Relaxed structures from a DFT study of these cases:
- an O vacancy near the interface of amorphous Al2O3 on amorphous InGa3Zn2O8
- an O vacancy with added H near the interface of amorphous Al2O3 on amorphous InGa3Zn2O8

They can include metastable forms and reference structures, such as a clean host or a free molecule. Learned potentials proposed many of the starting structures, and made any amorphous part.

A periodic cell (Al52Ga30HIn10O157Zn20, charge +3), relaxed in r2SCAN:
270
Lattice="11 0 0 0 11 0 0 0 25.3497" pbc="T T T"
Al 0.313 0.503 0.004
O 7.756 9.441 0.248
Ga 8.173 3.875 0.315
H 8.605 6.281 0.3
O 5.489 7.102 0.422
O 10.943 9.771 0.357
Zn 7.235 0.364 0.631
In 2.662 3.737 0.553
Zn 3.552 0.557 0.683
O 8.829 5.646 1.013
Ga 5.547 5.24 1.067
Ga 3.454 7.213 1.079
O 5.814 3.256 1.229
Ga 9.358 9.333 1.165
O 3.696 5.339 1.299
O 1.687 7.6 1.447
In 0.145 6.29 1.512
Zn 10.926 2.927 1.552
O 3.219 9.961 1.644
O 0.299 1.066 1.731
O 3.106 2.138 1.738
O 9.022 3.071 1.68
Zn 1.363 9.472 1.676
O 6.098 0.387 2.226
O 9.8 7.83 2.238
O 8.822 10.758 2.239
O 0.847 4.469 2.288
Ga 5.962 2.143 2.668
O 6.062 5.66 2.836
O 4.002 7.756 2.794
Zn 8.2 6.45 2.928
O 7.25 8.129 3.009
Ga 10.271 0.465 3.183
Ga 3.765 9.778 3.388
Ga 2.855 1.972 3.527
Zn 8.771 3.616 3.474
O 0.308 9.86 3.516
Ga 5.653 7.464 3.559
In 7.184 10.15 3.57
O 0.729 6.672 3.815
O 7.272 2.443 3.924
O 4.619 2.639 3.902
Zn 4.774 4.703 3.943
Ga 10.607 8.149 3.964
O 2.885 0.28 4.115
Ga 1.242 4.737 4.095
Zn 2.63 7.117 4.179
O 9.957 1.944 4.303
O 8.707 5.279 4.344
O 5.338 9.572 4.339
O 1.743 2.915 4.582
O 3.036 5.258 4.601
O 2.856 8.838 4.976
O 8.652 10.717 4.96
Zn 1.55 10.33 5.077
Ga 8.241 1.525 5.259
O 5.188 7.191 5.317
Ga 5.441 2.489 5.601
O 5.887 4.291 5.625
O 9.892 8.009 5.601
O 0.459 4.673 5.809
O 6.533 1.07 6.004
Zn 10.612 2.907 5.981
Ga 4.456 8.789 6.031
In 7.762 5.027 6.278
O 8.655 2.873 6.526
Zn 4.738 5.807 6.513
Zn 10.701 6.349 6.54
In 2.36 3.842 6.571
O 0.498 10.302 6.63
In 9.086 9.607 6.729
O 4.004 2.461 6.751
O 4.432 10.417 6.967
O 7.055 9.19 7.211
O 1.299 7.095 7.358
Ga 6.204 10.8 7.369
O 0.916 2.429 7.457
O 9.194 5.732 7.502
O 3.489 5.107 7.74
O 6.289 5.979 7.708
Ga 0.814 8.764 7.733
Zn 1.483 0.546 7.774
O 4.145 8.047 7.851
O 8.905 0.292 8.091
Ga 4.429 1.966 8.466
In 8.048 2.212 8.54
O 10.094 8.85 8.465
O 6.119 1.206 8.636
Zn 2.791 6.705 8.664
Ga 3.808 9.814 8.719
In 6.162 7.849 8.781
O 1.953 9.636 8.832
O 3.149 0.778 8.915
Ga 5.567 4.845 9.083
O 7.202 4.004 9.194
Ga 0.399 2.742 9.251
Zn 8.851 5.118 9.284
O 9.68 3.23 9.533
O 5.492 9.763 9.567
O 4.535 3.347 9.664
O 0.256 0.902 9.758
O 1.639 3.993 9.794
Ga 9.611 10.946 9.801
Ga 9.491 7.938 9.929
O 4.903 6.321 9.991
O 7.762 7.387 10.001
Zn 1.909 0.111 10.39
O 10.046 6.262 10.402
Zn 6.321 0.253 10.534
O 2.049 6.995 10.528
O 8.214 1.017 10.562
Ga 3.103 3.409 10.813
O 9.83 9.496 10.993
In 0.767 5.447 11.151
O 3.039 9.829 11.226
O 2.487 1.816 11.515
In 9.163 2.604 11.661
Zn 7.902 6.333 11.731
Ga 4.52 6.376 11.78
Ga 2.209 8.328 11.814
O 5.363 1.056 12.015
O 0.024 3.556 11.97
O 3.552 4.724 12.038
O 8.26 4.482 12.142
Zn 3.73 0.195 12.446
O 6.141 6.897 12.458
O 10.342 1.111 12.818
Ga 1.12 1.603 12.793
Ga 9.907 9.121 12.843
O 3.518 7.511 12.888
O 8.57 7.837 12.981
O 0.695 8.365 12.975
O 0.687 5.679 13.276
O 2.048 0.103 13.445
Ga 6.224 1.882 13.374
Ga 6.815 8.263 13.546
O 8.069 2.145 13.615
O 6.011 3.692 13.639
Al 0.11 4.091 13.679
Zn 4.13 4.139 13.749
O 6.618 10.057 13.747
Al 7.843 4.112 13.814
O 1.344 2.889 14.06
Al 0.78 7.098 14.263
O 9.764 10.043 14.427
Ga 9.502 0.952 14.564
O 9.595 4.077 14.589
Al 3.795 7.524 14.68
O 7.53 5.624 14.783
O 4.254 5.743 14.976
O 5.568 1.381 15.089
O 5.776 7.657 15.086
O 3.45 9.295 15.067
Al 2.113 10.513 15.072
O 2.177 6.847 15.263
O 10.415 7.306 15.324
Al 6.537 10.867 15.28
O 3.362 3.462 15.499
Al 5.914 5.843 15.604
Al 8.845 6.517 15.655
Al 1.561 2.551 15.818
O 8.126 0.398 15.885
O 10.613 1.927 15.877
Al 2.658 5.186 15.892
Al 10.024 9.018 15.935
O 2.398 0.984 16.015
O 8.313 8.221 16.02
O 0.798 9.691 15.954
Al 4.876 2.725 16.128
O 0.973 4.319 16.12
Al 9.876 3.566 16.351
O 5.873 4.173 16.441
O 5.831 9.843 16.506
Al 6.666 8.249 16.721
Al 4.176 9.347 16.689
O 8.174 2.906 16.928
O 9.053 5.215 16.904
O 6.75 6.42 17.174
O 4.232 7.705 17.223
Al 7.381 4.462 17.31
Al 8.097 1.241 17.437
Al 1.332 9.678 17.649
O 3.094 10.241 17.641
O 4.474 2.011 17.654
O 2.767 5.341 17.666
O 1.7 2.563 17.816
Al 2.868 1.068 17.885
O 10.261 9.112 17.917
O 10.437 3.478 18.149
Al 1.225 4.386 18.098
Al 2.977 7.014 18.22
O 1.531 8.036 18.175
O 6.684 0.652 18.33
O 9.516 0.825 18.421
O 0.192 5.799 18.388
O 7.024 8.613 18.448
O 1.06 0.217 18.512
Al 0.075 1.816 18.489
Al 9.561 5.119 18.796
Al 10.883 7.477 18.819
Al 7.34 6.877 18.901
O 7.591 4.838 19.036
O 9.106 6.927 19.105
Al 5.306 1.628 19.2
Al 9.611 10.227 19.192
Al 6.583 10.119 19.356
O 3.579 0.961 19.655
O 3.135 6.865 19.984
O 6.037 6.449 20.1
O 6.158 2.925 20.179
O 1.676 4.362 20.173
O 5.236 9.249 20.213
O 8.159 10.231 20.219
O 0.538 1.799 20.264
Al 1.186 0.09 20.361
Al 6.326 4.692 20.475
O 9.878 4.681 20.484
O 0.514 7.361 20.517
O 2.429 9.774 20.482
O 10.742 10.009 20.503
O 5.819 0.531 20.61
Al 4.076 10.556 20.724
Al 2.942 5.39 20.888
Al 2.196 8.093 21.091
Al 5.476 7.734 21.204
Al 1.179 3.038 21.27
Al 0.125 5.776 21.276
O 4.375 4.511 21.376
Al 6.721 1.784 21.574
O 7.25 8.21 21.821
Al 7.92 9.856 21.908
O 8.404 2.406 22.034
Al 9.077 4.203 21.994
O 7.371 4.885 21.994
O 3.813 8.184 21.998
O 1.037 0.137 22.239
O 1.842 5.957 22.239
Al 0.03 9.666 22.249
O 2.555 2.437 22.3
O 0.105 3.906 22.396
O 3.945 0.02 22.542
O 9.788 6.169 22.478
Al 4.117 3.274 22.614
Al 8.714 7.517 22.694
O 9.389 9.186 22.725
O 7.047 0.114 22.787
O 1.166 8.436 22.764
O 5.662 2.438 22.854
O 5.418 6.616 22.867
Al 2.403 0.778 23.073
Al 6.739 5.696 23.431
Al 5.418 10.854 23.535
Al 4.36 7.803 23.593
Al 8.826 1.987 23.712
Al 1.524 6.988 23.698
O 9.242 3.838 24.048
Al 10.981 4.356 24.09
O 5.45 9.143 24.095
O 7.77 7.036 24.157
O 10.056 0.986 24.279
O 4.082 3.49 24.383
O 3.031 7.304 24.563
O 0.467 5.962 24.704
O 2 0.616 24.756
Al 5.703 2.64 24.754
O 6.595 4.621 24.82
O 7.507 2.076 24.918
O 5.204 0.857 24.974
Al 6.663 8.208 25.041
O 0.816 3.279 25.152

A periodic cell (Al52Ga30HIn10O157Zn20, charge +3), relaxed in r2SCAN:
270
Lattice="11 0 0 0 11 0 0 0 25.3497" pbc="T T T"
Al 0.308 0.461 -0.002
O 7.761 9.413 0.229
H 8.105 6.202 0.332
Ga 8.017 3.784 0.371
O 5.512 7.153 0.43
O 10.945 9.731 0.362
Zn 7.147 0.306 0.573
In 2.726 3.798 0.566
Zn 3.558 0.602 0.656
Ga 5.751 5.33 1.118
O 7.934 5.62 1.1
Ga 3.58 7.218 1.068
Ga 9.357 9.271 1.163
O 6.052 3.32 1.256
O 3.845 5.346 1.295
Zn 0.03 2.917 1.51
O 1.822 7.643 1.452
In 0.343 6.31 1.558
O 3.252 10.019 1.642
O 0.323 1.044 1.718
O 3.185 2.182 1.739
O 9.183 3.279 1.655
Zn 1.409 9.499 1.661
O 6.123 0.406 2.231
O 9.806 7.691 2.167
O 8.852 10.699 2.246
O 0.981 4.457 2.29
Ga 6.031 2.163 2.682
O 4.052 7.813 2.807
O 6.022 5.727 2.965
Zn 8.146 6.408 3.005
O 7.311 8.149 3.121
Ga 10.291 0.44 3.168
Ga 3.789 9.802 3.384
Ga 2.901 1.977 3.522
Zn 8.872 3.618 3.484
O 0.303 9.806 3.482
Ga 5.678 7.526 3.634
In 7.204 10.179 3.589
O 0.772 6.666 3.791
O 7.37 2.441 3.897
O 4.673 2.634 3.91
Ga 10.587 8.101 3.935
Zn 4.771 4.697 3.962
O 2.865 0.285 4.106
Ga 1.302 4.728 4.121
Zn 2.678 7.14 4.171
O 10.021 1.926 4.295
O 8.753 5.263 4.397
O 5.349 9.617 4.363
O 1.812 2.923 4.602
O 3.064 5.287 4.648
O 2.852 8.857 4.985
Zn 1.524 10.319 5.05
O 8.684 10.726 4.974
Ga 8.284 1.532 5.26
O 5.163 7.248 5.369
Ga 5.446 2.488 5.634
O 9.908 7.986 5.585
O 5.909 4.277 5.656
O 0.496 4.665 5.824
O 6.56 1.081 5.993
Zn 10.656 2.89 5.98
Ga 4.423 8.824 6.067
In 7.784 5.008 6.316
O 8.705 2.859 6.532
Zn 4.761 5.815 6.5
In 2.385 3.842 6.62
Zn 10.719 6.34 6.552
O 0.495 10.289 6.618
In 9.114 9.597 6.727
O 4.014 2.449 6.779
O 4.442 10.441 7.001
O 7.079 9.201 7.223
O 1.337 7.079 7.351
Ga 6.225 10.806 7.351
O 0.939 2.412 7.471
O 9.225 5.724 7.525
O 6.303 6.013 7.701
Ga 0.838 8.747 7.719
Zn 1.503 0.526 7.772
O 3.557 5.096 7.774
O 4.135 8.076 7.889
O 8.932 0.28 8.105
O 10.115 8.801 8.439
Ga 4.454 1.952 8.494
In 8.063 2.199 8.535
O 6.141 1.19 8.637
Zn 2.825 6.71 8.676
In 6.171 7.861 8.785
O 1.947 9.668 8.809
Ga 3.817 9.828 8.77
O 3.165 0.781 8.95
Ga 5.537 4.85 9.039
O 7.188 4.004 9.104
Ga 0.398 2.738 9.259
Zn 8.84 5.112 9.298
O 9.677 3.228 9.537
O 5.502 9.751 9.61
O 4.555 3.336 9.688
O 0.251 0.912 9.79
O 1.649 3.989 9.784
Ga 9.614 10.951 9.821
Ga 9.502 7.924 9.914
O 4.903 6.32 9.986
O 7.77 7.385 10
Zn 1.899 0.118 10.399
O 10.041 6.252 10.421
Zn 6.34 0.239 10.547
O 2.042 7.001 10.518
O 8.216 1.016 10.573
Ga 3.108 3.404 10.814
O 9.839 9.485 10.982
In 0.776 5.445 11.143
O 3.039 9.824 11.205
O 2.49 1.817 11.525
In 9.167 2.603 11.662
Zn 7.909 6.335 11.725
Ga 4.524 6.371 11.774
Ga 2.209 8.327 11.808
O 5.361 1.055 12.009
O 0.028 3.556 11.961
O 3.539 4.729 12.034
O 8.246 4.475 12.123
Zn 3.731 0.19 12.436
O 6.143 6.89 12.455
O 10.341 1.11 12.816
Ga 1.12 1.595 12.794
Ga 9.908 9.114 12.834
O 3.52 7.512 12.879
O 8.569 7.834 12.98
O 0.697 8.364 12.969
O 0.694 5.677 13.269
O 2.048 0.091 13.437
Ga 6.218 1.884 13.366
Ga 6.811 8.262 13.536
O 8.063 2.146 13.608
O 6.002 3.694 13.631
Al 0.112 4.09 13.669
Zn 4.12 4.138 13.742
O 6.609 10.054 13.735
Al 7.836 4.109 13.799
O 1.341 2.886 14.055
Al 0.78 7.096 14.256
O 9.766 10.041 14.417
Ga 9.496 0.948 14.557
O 9.593 4.078 14.57
Al 3.791 7.523 14.67
O 7.525 5.62 14.77
O 4.247 5.742 14.968
O 5.56 1.381 15.08
O 5.769 7.655 15.077
O 3.447 9.289 15.065
Al 2.111 10.508 15.068
O 2.174 6.847 15.259
O 10.413 7.304 15.312
Al 6.526 10.865 15.268
O 3.354 3.463 15.493
Al 5.908 5.842 15.59
Al 8.842 6.517 15.636
Al 1.556 2.55 15.812
O 8.118 0.393 15.869
O 10.608 1.926 15.868
Al 2.653 5.186 15.888
Al 10.023 9.015 15.924
O 0.796 9.685 15.949
O 2.39 0.983 16.007
O 8.31 8.22 16.002
Al 4.869 2.725 16.117
O 0.965 4.319 16.11
Al 9.873 3.567 16.333
O 5.866 4.173 16.428
O 5.822 9.839 16.495
Al 6.665 8.248 16.704
Al 4.169 9.338 16.69
O 8.17 2.906 16.901
O 9.052 5.216 16.885
O 6.749 6.42 17.155
O 4.224 7.698 17.23
Al 7.382 4.463 17.281
Al 8.087 1.242 17.417
O 4.465 2.013 17.642
Al 1.327 9.675 17.646
O 3.086 10.241 17.633
O 2.754 5.334 17.664
O 1.69 2.563 17.812
Al 2.861 1.069 17.878
O 10.252 9.104 17.902
O 10.427 3.477 18.133
Al 1.208 4.384 18.083
Al 2.969 7.004 18.226
O 1.527 8.035 18.18
O 6.674 0.653 18.306
O 9.503 0.821 18.401
O 0.181 5.8 18.376
O 7.024 8.614 18.431
O 1.045 0.216 18.502
Al 0.06 1.813 18.473
Al 9.552 5.114 18.784
Al 10.872 7.476 18.812
Al 7.333 6.879 18.882
O 7.594 4.83 19.007
O 9.096 6.923 19.101
Al 5.299 1.623 19.184
Al 9.592 10.22 19.17
Al 6.568 10.12 19.336
O 3.575 0.962 19.64
O 3.117 6.845 19.994
O 6.012 6.434 20.057
O 6.163 2.915 20.155
O 1.624 4.375 20.201
O 5.21 9.244 20.169
O 8.145 10.231 20.198
O 0.501 1.795 20.253
Al 1.15 0.088 20.354
Al 6.34 4.68 20.424
O 9.876 4.669 20.469
O 0.502 7.356 20.513
O 2.4 9.782 20.458
O 10.718 9.992 20.486
O 5.814 0.519 20.587
Al 4.053 10.55 20.703
Al 2.918 5.375 20.913
Al 2.173 8.101 21.071
Al 5.446 7.726 21.159
Al 1.12 3.031 21.278
Al 0.126 5.761 21.257
O 4.342 4.478 21.383
Al 6.733 1.767 21.553
O 7.232 8.193 21.773
O 7.368 4.9 21.93
Al 7.907 9.834 21.881
Al 9.074 4.219 21.99
O 3.784 8.224 21.96
O 8.398 2.423 22.053
O 0.999 0.117 22.231
Al 0.003 9.639 22.232
O 2.504 2.411 22.272
O 1.809 5.933 22.264
O 0.043 3.876 22.424
O 3.917 0.025 22.522
O 9.779 6.145 22.463
Al 4.078 3.215 22.589
Al 8.681 7.479 22.658
O 9.365 9.149 22.707
O 7.04 0.096 22.754
O 5.629 2.376 22.809
O 5.374 6.639 22.805
O 1.155 8.428 22.758
Al 2.366 0.765 23.062
Al 6.663 5.658 23.356
Al 4.326 7.83 23.544
Al 5.404 10.883 23.493
Al 8.86 2.029 23.73
Al 1.509 6.989 23.708
O 9.206 3.867 24.119
Al 10.945 4.377 24.116
O 7.709 6.993 24.102
O 5.434 9.157 24.051
O 10.078 1.003 24.281
O 4.03 3.366 24.363
O 3.04 7.277 24.543
O 6.441 4.498 24.629
O 1.992 0.587 24.75
Al 5.713 2.674 24.681
O 0.413 6.004 24.741
O 7.515 2.035 24.909
O 5.235 0.858 24.966
Al 6.657 8.219 24.97
O 0.888 3.343 25.133

A periodic cell (Al52Ga30HIn10O157Zn20, charge +1), relaxed in r2SCAN:
270
Lattice="11 0 0 0 11 0 0 0 25.3497" pbc="T T T"
Ga 8.411 3.969 0.19
O 0.434 9.891 0.19
O 7.633 9.46 0.289
In 2.545 3.872 0.473
Zn 7.509 0.37 0.712
Zn 3.638 0.661 0.693
O 5.559 7.155 0.702
Ga 9.479 8.957 0.806
Ga 5.539 5.196 0.973
Ga 3.499 7.321 0.975
O 1.518 7.69 1.038
O 9.058 5.528 1.054
O 5.782 3.187 1.187
O 3.682 5.446 1.178
In 0.111 6.149 1.38
O 8.97 2.871 1.57
O 2.99 2.253 1.692
Zn 10.914 2.792 1.702
O 3.289 10.051 1.681
O 0.354 0.907 1.753
Zn 1.401 9.852 1.908
O 8.997 10.487 2.068
O 6.256 0.38 2.202
O 0.833 4.354 2.34
O 9.895 7.75 2.329
Ga 6.032 2.12 2.629
Zn 8.355 6.393 2.722
O 6.017 5.488 2.794
O 3.933 7.787 2.768
O 7.267 7.96 3.057
Ga 10.24 0.309 3.166
Zn 8.716 3.656 3.279
Ga 5.634 7.267 3.344
Ga 3.854 9.803 3.409
In 7.295 9.98 3.402
Ga 2.836 1.984 3.483
O 0.386 9.806 3.611
O 0.962 6.662 3.733
O 4.647 2.541 3.877
O 7.289 2.468 3.929
Zn 4.788 4.576 3.927
Ga 10.729 8.039 3.956
O 2.873 0.291 4.084
Ga 1.293 4.753 4.09
O 10.007 1.862 4.223
O 8.744 5.24 4.274
Zn 2.793 7.099 4.304
O 5.429 9.701 4.348
O 1.766 2.897 4.622
O 3.108 5.188 4.678
O 8.698 10.669 4.858
O 2.952 8.87 5.022
Zn 1.624 10.322 5.132
Ga 8.316 1.511 5.18
O 5.166 7.187 5.16
Ga 5.498 2.437 5.575
O 5.92 4.246 5.624
O 10.102 7.986 5.649
Zn 10.723 2.88 5.849
O 0.534 4.691 5.819
Ga 4.625 8.831 5.956
O 6.665 1.112 6.075
In 7.832 4.983 6.187
Zn 4.821 5.84 6.425
O 8.771 2.851 6.468
In 2.446 3.846 6.565
Zn 10.775 6.308 6.633
O 4.06 2.423 6.743
In 9.155 9.575 6.666
O 0.576 10.291 6.692
O 4.551 10.432 6.965
O 7.123 9.156 7.188
O 0.959 2.45 7.444
Ga 6.328 10.796 7.376
O 9.201 5.718 7.479
O 1.364 7.044 7.489
O 6.34 5.996 7.647
Zn 1.512 0.582 7.777
O 3.656 5.079 7.752
O 4.241 8.039 7.772
Ga 0.874 8.739 7.775
O 8.876 0.257 8.046
Ga 4.462 1.916 8.458
In 8.058 2.217 8.456
O 10.13 8.865 8.472
O 6.147 1.165 8.675
Zn 2.931 6.709 8.701
Ga 3.877 9.782 8.654
In 6.21 7.815 8.762
O 3.167 0.731 8.896
O 2.049 9.525 8.906
Ga 5.481 4.822 8.953
O 7.15 3.986 9.101
Ga 0.382 2.741 9.221
Zn 8.791 5.138 9.258
O 9.658 3.218 9.511
O 5.515 9.706 9.598
O 0.27 0.869 9.701
O 4.529 3.289 9.672
O 1.65 3.958 9.79
Ga 9.609 10.92 9.753
O 4.883 6.299 9.948
Ga 9.53 7.902 9.917
O 7.815 7.277 9.963
O 10.145 6.237 10.312
Zn 1.931 0.059 10.376
O 8.223 0.989 10.54
Zn 6.308 0.242 10.556
O 2.219 6.942 10.65
Ga 3.103 3.35 10.82
O 9.803 9.476 10.978
In 0.818 5.426 11.145
O 3.02 9.833 11.335
O 2.453 1.775 11.535
In 9.129 2.593 11.635
Zn 7.803 6.315 11.737
Ga 4.387 6.403 11.736
O 10.994 3.541 11.948
Ga 2.215 8.332 11.918
O 5.323 1.044 12.038
O 3.509 4.694 12.035
O 8.227 4.478 12.14
O 6.047 6.93 12.389
Zn 3.684 0.194 12.543
O 10.293 1.123 12.832
Ga 1.078 1.589 12.815
Ga 9.842 9.112 12.828
O 3.488 7.493 13.006
O 8.486 7.848 12.951
O 0.634 8.35 12.982
O 0.637 5.657 13.261
Ga 6.174 1.891 13.392
O 1.966 0.098 13.511
Ga 6.721 8.258 13.52
O 8.022 2.139 13.611
O 5.98 3.703 13.657
Al 0.044 4.074 13.657
Al 7.824 4.104 13.825
Zn 4.104 4.177 13.764
O 6.558 10.053 13.768
O 1.274 2.888 14.08
Al 0.718 7.07 14.252
O 9.71 10.049 14.406
Ga 9.444 0.975 14.58
O 9.552 4.061 14.591
O 7.502 5.619 14.786
Al 3.747 7.523 14.843
O 4.213 5.725 15.03
O 5.514 1.384 15.104
O 5.787 7.63 15.091
O 3.372 9.333 15.093
Al 2.007 10.502 15.148
O 2.09 6.807 15.273
O 10.345 7.306 15.294
Al 6.482 10.868 15.302
O 3.295 3.455 15.502
Al 5.889 5.8 15.625
Al 8.795 6.508 15.707
O 8.08 0.392 15.902
O 10.55 1.935 15.907
Al 1.447 2.536 15.85
Al 2.558 5.147 15.884
Al 9.963 9.017 15.894
O 2.296 0.987 16.045
O 0.674 9.688 16.049
O 8.297 8.234 16.082
Al 4.806 2.722 16.157
O 0.848 4.305 16.157
Al 9.885 3.622 16.402
O 5.857 4.137 16.486
O 5.762 9.832 16.513
Al 6.619 8.236 16.713
Al 4.09 9.404 16.733
O 8.171 2.904 16.933
O 9.052 5.226 16.931
O 4.088 7.685 16.987
O 6.737 6.386 17.18
Al 7.392 4.445 17.359
Al 8.052 1.247 17.461
O 2.689 5.343 17.624
O 2.924 10.226 17.647
O 4.364 1.966 17.65
O 1.6 2.559 17.82
Al 1.167 9.65 17.787
Al 2.734 1.053 17.918
Al 2.932 7.016 18.132
Al 1.24 4.38 18.239
O 1.465 7.982 18.249
O 10.268 9.141 18.158
O 6.613 0.657 18.31
O 10.359 3.507 18.284
O 6.926 8.563 18.441
O 9.431 0.857 18.503
O 0.956 0.239 18.615
Al 10.996 1.845 18.578
O 0.192 5.762 18.672
Al 7.331 6.869 18.916
Al 9.542 5.095 19.037
Al 10.821 7.476 18.991
O 7.621 4.764 19.1
O 9.064 6.894 19.132
Al 5.199 1.577 19.186
Al 6.454 10.092 19.323
Al 9.539 10.288 19.357
O 4.803 9.375 19.604
O 3.462 0.964 19.672
O 3.551 6.84 19.754
O 1.966 4.28 20.023
O 6.035 6.437 20.048
O 6.049 2.904 20.132
O 8.023 10.105 20.206
O 0.531 1.937 20.306
Al 1.072 0.188 20.491
Al 6.199 4.707 20.496
O 5.761 0.451 20.594
Al 4.983 7.842 20.568
O 2.181 9.771 20.594
O 0.253 7.542 20.725
Al 3.872 10.489 20.661
Al 3.026 5.513 20.764
O 10.517 10.37 20.792
O 9.796 4.851 20.865
Al 1.421 3.1 21.219
O 4.447 4.611 21.347
Al 6.591 1.775 21.474
Al 1.833 8.182 21.515
Al 0.173 5.91 21.619
O 6.326 8.535 21.581
O 3.69 8.248 21.838
Al 7.657 9.551 21.843
O 1.938 6.302 21.908
O 8.318 2.239 21.969
Al 8.804 3.973 22.044
O 7.244 4.844 22.021
O 2.773 2.494 22.247
O 1.11 0.408 22.301
O 0.581 4.091 22.403
O 4.001 10.963 22.478
Al 10.723 10.203 22.59
Al 4.215 3.443 22.662
O 9.153 9.155 22.71
O 7.13 0.078 22.817
O 5.7 2.48 22.837
Al 2.585 0.877 23.035
O 10.166 6.471 23.1
O 0.91 8.828 23.072
Al 6.676 5.782 23.435
O 5.088 6.352 23.378
Al 4.355 7.896 23.389
Al 8.468 1.196 23.453
H 9.773 5.683 23.538
Al 5.431 10.799 23.538
O 9.356 4.077 23.819
O 10.015 0.443 23.868
Al 9.275 7.832 23.865
Al 0.149 3.921 24.066
O 7.636 7.158 24.055
O 5.451 9.135 24.081
O 4.117 3.508 24.428
O 3.11 8.065 24.613
O 2.204 0.647 24.7
O 7.629 1.958 24.812
Al 5.775 2.613 24.754
O 6.727 4.604 24.828
Al 1.422 8.582 24.767
O 5.216 0.873 24.913
O 0.981 5.103 25.049
O 0.431 2.534 25.062
Al 6.568 8.215 25.089
Al 0.459 0.719 25.208
